Relaxed crystal structures

MgVO3 (Cmcm), relaxed in r2SCAN+U+rVV10:
{"group": "Cmcm", "cell": {"a": 5.244, "b": 10.092, "c": 5.216}, "sites": [["Mg", "4c", 0, 0.0743, 0.25], ["V", "4c", 0, 0.4291, 0.25], ["O", "4c", 0, 0.2658, 0.25], ["O", "8e", 0.2622, 0, 0]]}

CaVO2 (R-3m), relaxed in r2SCAN+U+rVV10:
{"group": "R-3m", "cell": {"a": 3.219, "c": 15.361}, "sites": [["Ca", "3a", 0, 0, 0], ["V", "3b", 0, 0, 0.5], ["O", "6c", 0, 0, 0.2421]]}

Mg2VO3 (Immm), relaxed in r2SCAN+U+rVV10:
{"group": "Immm", "cell": {"a": 2.965, "b": 9.041, "c": 4.251}, "sites": [["V", "2a", 0, 0, 0], ["Mg", "4g", 0, 0.3336, 0], ["O", "2c", 0.5, 0.5, 0], ["O", "4h", 0, 0.3265, 0.5]]}
